Relaxed point defects in La3Bi2Pd15 (P63/mmc)

Each is one defect in a periodic cell, named by the atoms that it adds and removes. Nearby atoms may have rearranged, and its site needn't be the most stable one. Unless it was free, the lattice is the bulk crystal's, which may come from another functional.

One interstitial H atom (Bi4HLa6Pd30), relaxed in r2SCAN with the lattice free:
41
Lattice="2.9395 5.0913 0 2.9395 -5.0913 0 0 0 -24.2443" pbc="T T T"
Pd 1.498 0.864 -23.123
Pd 4.385 0.864 -23.123
Pd 2.942 3.364 -23.123
Bi 2.942 -1.697 -23
La 0.002 0 -20.726
Pd 2.942 0.03 -20.696
Pd 1.498 2.531 -20.696
Pd 4.386 2.531 -20.696
Pd 2.942 -3.261 -18.188
Pd 1.587 -0.915 -18.188
Pd 4.296 -0.915 -18.188
H 0.002 0 -18.188
La 2.942 1.697 -18.188
Pd 2.942 0.03 -15.679
Pd 1.498 2.531 -15.679
Pd 4.386 2.531 -15.679
La 0.002 0 -15.649
Bi 2.942 -1.697 -13.375
Pd 1.498 0.864 -13.253
Pd 4.385 0.864 -13.253
Pd 2.942 3.364 -13.253
Pd 2.942 -3.387 -10.968
Pd 1.478 -0.852 -10.968
Pd 4.406 -0.852 -10.968
Bi 2.942 1.697 -10.786
Pd 1.506 -2.526 -8.555
Pd 4.378 -2.526 -8.555
Pd 2.942 -0.039 -8.555
La 0.002 0 -8.478
La 2.942 -1.697 -6.066
Pd 1.564 0.902 -6.066
Pd 4.319 0.902 -6.066
Pd 2.942 3.288 -6.066
La 0.002 0 -3.653
Pd 1.506 -2.526 -3.576
Pd 4.378 -2.526 -3.576
Pd 2.942 -0.039 -3.576
Bi 2.942 1.697 -1.345
Pd 2.942 -3.387 -1.163
Pd 1.478 -0.852 -1.163
Pd 4.406 -0.852 -1.163
